Relaxed surfaces of AgBi2Te4 (C2/m)

Miller indices refer to the conventional cell with roughly a = 15.2 Å, b = 8.7 Å, c = 14.3 Å, beta = 110.1°. A slab's termination, or an adsorbate's site, needn't be the most stable one. Unless it was free, the lattice is the bulk crystal's, which may come from another functional.

A (001) slab with CO added as an adsorbate (4 Ag, 8 Bi, 1 C, 1 O and 16 Te atoms), relaxed in RPBE with the first 20 atoms held:
30
Lattice="8.9096 0 0 -4.4548 7.8837 0 0 0 26.2883" pbc="T T F"
Te 0 3.364 6.316
Te 4.455 3.607 6.371
Te -2.063 7.468 6.455
Te 2.063 7.468 6.455
Ag 0 6.042 7.855
Bi 4.455 6.322 7.908
Bi 2.2 2.281 8.053
Bi 6.71 2.281 8.053
Te -2.028 5.027 9.876
Te 2.028 5.027 9.876
Te 0 0.967 10.273
Te 4.455 1.219 10.453
Ag 2.244 0 11.894
Ag 6.666 0 11.894
Bi 0 3.919 11.924
Bi 4.455 3.964 11.864
Te 0 6.665 13.335
Te 4.455 6.917 13.515
Te 2.427 2.856 13.913
Te 6.483 2.856 13.913
Ag 4.593 1.356 15.372
Bi 2.238 5.407 15.569
Bi -2.05 5.568 15.64
Bi 0.327 1.329 15.951
Te 2.842 0.378 17.26
Te 0.057 4.144 17.394
Te 4.406 5.038 17.715
Te 3.208 7.529 18.028
O 5.42 2.081 20.901
C 4.918 1.946 21.915

A (001) slab with CO added as an adsorbate (4 Ag, 8 Bi, 1 C, 1 O and 16 Te atoms), relaxed in RPBE with the first 20 atoms held:
30
Lattice="8.9096 0 0 -4.4548 7.8837 0 0 0 26.2883" pbc="T T F"
Te 0 3.364 6.316
Te 4.455 3.607 6.371
Te -2.063 7.468 6.455
Te 2.063 7.468 6.455
Ag 0 6.042 7.855
Bi 4.455 6.322 7.908
Bi 2.2 2.281 8.053
Bi 6.71 2.281 8.053
Te -2.028 5.027 9.876
Te 2.028 5.027 9.876
Te 0 0.967 10.273
Te 4.455 1.219 10.453
Ag 2.244 0 11.894
Ag 6.666 0 11.894
Bi 0 3.919 11.924
Bi 4.455 3.964 11.864
Te 0 6.665 13.335
Te 4.455 6.917 13.515
Te 2.427 2.856 13.913
Te 6.483 2.856 13.913
Ag 4.593 1.356 15.371
Bi 2.236 5.407 15.57
Bi -2.049 5.567 15.641
Bi 0.326 1.324 15.955
Te 2.843 0.378 17.26
Te 0.058 4.143 17.394
Te 4.407 5.035 17.712
Te 3.211 7.525 18.036
C 5.252 2.028 21.117
O 4.732 2.066 22.13

A (001) slab (4 Ag, 8 Bi and 16 Te atoms), relaxed in RPBE with the first 20 atoms held:
28
Lattice="8.9096 0 0 -4.4548 7.8837 0 0 0 26.2883" pbc="T T F"
Te 0 3.364 6.316
Te 4.455 3.607 6.371
Te -2.063 7.468 6.455
Te 2.063 7.468 6.455
Ag 0 6.042 7.855
Bi 4.455 6.322 7.908
Bi 2.2 2.281 8.053
Bi 6.71 2.281 8.053
Te -2.028 5.027 9.876
Te 2.028 5.027 9.876
Te 0 0.967 10.273
Te 4.455 1.219 10.453
Ag 2.244 0 11.894
Ag 6.666 0 11.894
Bi 0 3.919 11.924
Bi 4.455 3.964 11.864
Te 0 6.665 13.335
Te 4.455 6.917 13.515
Te 2.427 2.856 13.913
Te 6.483 2.856 13.913
Ag 4.593 1.356 15.371
Bi 2.236 5.407 15.57
Bi -2.049 5.567 15.641
Bi 0.326 1.324 15.955
Te 2.843 0.378 17.26
Te 0.058 4.143 17.394
Te 4.407 5.035 17.712
Te 3.211 7.525 18.036

A (001) slab with CO2H added as an adsorbate (4 Ag, 8 Bi, 1 C, 1 H, 2 O and 16 Te atoms), relaxed in RPBE with the first 20 atoms held:
32
Lattice="8.9096 0 0 -4.4548 7.8837 0 0 0 26.2883" pbc="T T F"
Te 0 3.364 6.316
Te 4.455 3.607 6.371
Te -2.063 7.468 6.455
Te 2.063 7.468 6.455
Ag 0 6.042 7.855
Bi 4.455 6.322 7.908
Bi 2.2 2.281 8.053
Bi 6.71 2.281 8.053
Te -2.028 5.027 9.876
Te 2.028 5.027 9.876
Te 0 0.967 10.273
Te 4.455 1.219 10.453
Ag 2.244 0 11.894
Ag 6.666 0 11.894
Bi 0 3.919 11.924
Bi 4.455 3.964 11.864
Te 0 6.665 13.335
Te 4.455 6.917 13.515
Te 2.427 2.856 13.913
Te 6.483 2.856 13.913
Ag 4.465 1.405 15.594
Bi -2.17 5.624 15.691
Bi 2.167 5.629 15.673
Bi -0.015 1.529 15.824
Te 2.367 0.387 17.305
Te 6.526 0.401 17.297
Te 0.008 4.271 17.405
Te 4.468 4.399 17.48
H -3.467 6.761 19.057
C 4.088 5.45 19.473
O 4.85 6.499 19.802
O 3.243 4.973 20.178

A (001) slab (4 Ag, 8 Bi and 16 Te atoms), relaxed in RPBE with the first 20 atoms held:
28
Lattice="8.9096 0 0 -4.4548 7.8837 0 0 0 26.2883" pbc="T T F"
Te 0 3.364 6.316
Te 4.455 3.607 6.371
Te -2.063 7.468 6.455
Te 2.063 7.468 6.455
Ag 0 6.042 7.855
Bi 4.455 6.322 7.908
Bi 2.2 2.281 8.053
Bi 6.71 2.281 8.053
Te -2.028 5.027 9.876
Te 2.028 5.027 9.876
Te 0 0.967 10.273
Te 4.455 1.219 10.453
Ag 2.244 0 11.894
Ag 6.666 0 11.894
Bi 0 3.919 11.924
Bi 4.455 3.964 11.864
Te 0 6.665 13.335
Te 4.455 6.917 13.515
Te 2.427 2.856 13.913
Te 6.483 2.856 13.913
Bi -2.252 5.586 15.745
Bi 2.256 5.587 15.746
Bi 0 1.55 15.89
Ag 4.457 1.837 15.991
Te 2.376 0.399 17.351
Te 6.538 0.397 17.354
Te 0.001 4.269 17.432
Te 4.456 4.496 17.481

A (001) slab with CO2H added as an adsorbate (4 Ag, 8 Bi, 1 C, 1 H, 2 O and 16 Te atoms), relaxed in RPBE with the first 20 atoms held:
32
Lattice="8.9096 0 0 -4.4548 7.8837 0 0 0 26.2883" pbc="T T F"
Te 0 3.364 6.316
Te 4.455 3.607 6.371
Te -2.063 7.468 6.455
Te 2.063 7.468 6.455
Ag 0 6.042 7.855
Bi 4.455 6.322 7.908
Bi 2.2 2.281 8.053
Bi 6.71 2.281 8.053
Te -2.028 5.027 9.876
Te 2.028 5.027 9.876
Te 0 0.967 10.273
Te 4.455 1.219 10.453
Ag 2.244 0 11.894
Ag 6.666 0 11.894
Bi 0 3.919 11.924
Bi 4.455 3.964 11.864
Te 0 6.665 13.335
Te 4.455 6.917 13.515
Te 2.427 2.856 13.913
Te 6.483 2.856 13.913
Bi -2.3 5.443 15.736
Bi 2.252 5.368 15.65
Bi 0.116 1.546 15.899
Te 6.538 0.412 17.333
Ag 4.08 1.88 17.318
Te 0.004 4.227 17.439
Te 4.399 4.57 17.606
Te 1.997 0.155 17.705
H 8.767 0.093 19.292
C 6.845 0.037 19.553
O 8.097 0.001 20.016
O 1.407 7.78 20.226
